Relaxed structures: LaZr2Sn

In LaZr2Sn, every Sn atom was replaced by Al, Si, Ge or Pb. Each began in the structure of LaZr2Sn, and the atoms and the lattice relaxed within its symmetry.

LaZr2Sn (Cmcm), relaxed in GAM (VASP):
{"group": "Cmcm", "cell": {"a": 4.536, "b": 22.281, "c": 4.506}, "sites": [["La", "4c", 0, 0.1899, 0.25], ["Sn", "4c", 0, 0.3501, 0.25], ["Zr", "4c", 0, 0.0507, 0.75], ["Zr", "4c", 0, 0.4505, 0.75]]}

LaZr2Sn (Cmcm), relaxed in HSE06 (our DFT code):
{"group": "Cmcm", "cell": {"a": 4.502, "b": 22.095, "c": 4.512}, "sites": [["La", "4c", 0, 0.1895, 0.75], ["Sn", "4c", 0, 0.3488, 0.75], ["Zr", "4c", 0, 0.0493, 0.25], ["Zr", "4c", 0, 0.4515, 0.25]]}

LaZr2Sn (Cmcm), relaxed in WC (SIESTA):
{"group": "Cmcm", "cell": {"a": 4.433, "b": 22.011, "c": 4.404}, "sites": [["La", "4c", 0, 0.1926, 0.25], ["Sn", "4c", 0, 0.3489, 0.25], ["Zr", "4c", 0, 0.0506, 0.75], ["Zr", "4c", 0, 0.4497, 0.75]]}

LaZr2Al (Cmcm), relaxed in PBEsol (our DFT code):
{"group": "Cmcm", "cell": {"a": 4.437, "b": 20.698, "c": 4.353}, "sites": [["Al", "4c", 0, 0.3514, 0.75], ["La", "4c", 0, 0.1948, 0.75], ["Zr", "4c", 0, 0.0548, 0.25], ["Zr", "4c", 0, 0.4464, 0.25]]}

LaZr2Al (Cmcm), relaxed in HSE06 (our DFT code):
{"group": "Cmcm", "cell": {"a": 4.553, "b": 20.766, "c": 4.509}, "sites": [["Al", "4c", 0, 0.3528, 0.75], ["La", "4c", 0, 0.1927, 0.75], ["Zr", "4c", 0, 0.0529, 0.25], ["Zr", "4c", 0, 0.4486, 0.25]]}

LaZr2Si (Cmcm), relaxed in PBEsol (our DFT code):
{"group": "Cmcm", "cell": {"a": 4.256, "b": 20.974, "c": 4.213}, "sites": [["La", "4c", 0, 0.1961, 0.25], ["Si", "4c", 0, 0.3509, 0.25], ["Zr", "4c", 0, 0.0571, 0.75], ["Zr", "4c", 0, 0.4435, 0.75]]}

LaZr2Si (Cmcm), relaxed in HSE06 (our DFT code):
{"group": "Cmcm", "cell": {"a": 4.31, "b": 21.53, "c": 4.328}, "sites": [["La", "4c", 0, 0.1909, 0.25], ["Si", "4c", 0, 0.3515, 0.25], ["Zr", "4c", 0, 0.0546, 0.75], ["Zr", "4c", 0, 0.4471, 0.75]]}

LaZr2Ge (Cmcm), relaxed in PBEsol (our DFT code):
{"group": "Cmcm", "cell": {"a": 4.267, "b": 21.266, "c": 4.231}, "sites": [["Ge", "4c", 0, 0.3495, 0.75], ["La", "4c", 0, 0.1953, 0.75], ["Zr", "4c", 0, 0.0554, 0.25], ["Zr", "4c", 0, 0.4451, 0.25]]}

LaZr2Ge (Cmcm), relaxed in HSE06 (our DFT code):
{"group": "Cmcm", "cell": {"a": 4.347, "b": 21.573, "c": 4.369}, "sites": [["Ge", "4c", 0, 0.3494, 0.25], ["La", "4c", 0, 0.1906, 0.25], ["Zr", "4c", 0, 0.053, 0.75], ["Zr", "4c", 0, 0.4484, 0.75]]}

LaZr2Pb (Cmcm), relaxed in PBEsol (our DFT code):
{"group": "Cmcm", "cell": {"a": 4.458, "b": 22.082, "c": 4.44}, "sites": [["La", "4c", 0, 0.192, 0.75], ["Pb", "4c", 0, 0.3477, 0.75], ["Zr", "4c", 0, 0.0495, 0.25], ["Zr", "4c", 0, 0.4509, 0.25]]}

LaZr2Pb (Cmcm), relaxed in vdW-DF3-opt1 (Quantum ESPRESSO):
{"group": "Cmcm", "cell": {"a": 4.468, "b": 22.084, "c": 4.453}, "sites": [["La", "4c", 0, 0.1919, 0.75], ["Pb", "4c", 0, 0.3473, 0.75], ["Zr", "4c", 0, 0.0494, 0.25], ["Zr", "4c", 0, 0.4509, 0.25]]}

LaZr2Pb (Cmcm), relaxed in GAM (VASP):
{"group": "Cmcm", "cell": {"a": 4.589, "b": 22.49, "c": 4.578}, "sites": [["La", "4c", 0, 0.1885, 0.25], ["Pb", "4c", 0, 0.3481, 0.25], ["Zr", "4c", 0, 0.0491, 0.75], ["Zr", "4c", 0, 0.4519, 0.75]]}

LaZr2Pb (Cmcm), relaxed in HSE06 (our DFT code):
{"group": "Cmcm", "cell": {"a": 4.529, "b": 22.21, "c": 4.547}, "sites": [["La", "4c", 0, 0.1887, 0.25], ["Pb", "4c", 0, 0.3472, 0.25], ["Zr", "4c", 0, 0.0484, 0.75], ["Zr", "4c", 0, 0.4523, 0.75]]}

LaZr2Pb (Cmcm), relaxed in WC (SIESTA):
{"group": "Cmcm", "cell": {"a": 4.472, "b": 22.115, "c": 4.456}, "sites": [["La", "4c", 0, 0.1914, 0.75], ["Pb", "4c", 0, 0.3472, 0.75], ["Zr", "4c", 0, 0.0493, 0.25], ["Zr", "4c", 0, 0.451, 0.25]]}

LaZr2Pb (Cmcm), held on the lattice of LaZr2Sn, relaxed in r2SCAN (our DFT code):
{"group": "Cmcm", "cell": {"a": 4.499, "b": 22.16, "c": 4.514}, "sites": [["La", "4c", 0, 0.1897, 0.25], ["Pb", "4c", 0, 0.3466, 0.25], ["Zr", "4c", 0, 0.0492, 0.75], ["Zr", "4c", 0, 0.4514, 0.75]]}

LaZr2Pb (Cmcm), held on the lattice of LaZr2Sn, relaxed in PBEsol (our DFT code):
{"group": "Cmcm", "cell": {"a": 4.419, "b": 21.989, "c": 4.385}, "sites": [["La", "4c", 0, 0.1936, 0.25], ["Pb", "4c", 0, 0.3478, 0.25], ["Zr", "4c", 0, 0.05, 0.75], ["Zr", "4c", 0, 0.4503, 0.75]]}

LaZr2Pb (Cmcm), held on the lattice of LaZr2Sn, relaxed in HSE06 (our DFT code):
{"group": "Cmcm", "cell": {"a": 4.502, "b": 22.095, "c": 4.512}, "sites": [["La", "4c", 0, 0.1894, 0.25], ["Pb", "4c", 0, 0.3469, 0.25], ["Zr", "4c", 0, 0.0487, 0.75], ["Zr", "4c", 0, 0.4519, 0.75]]}
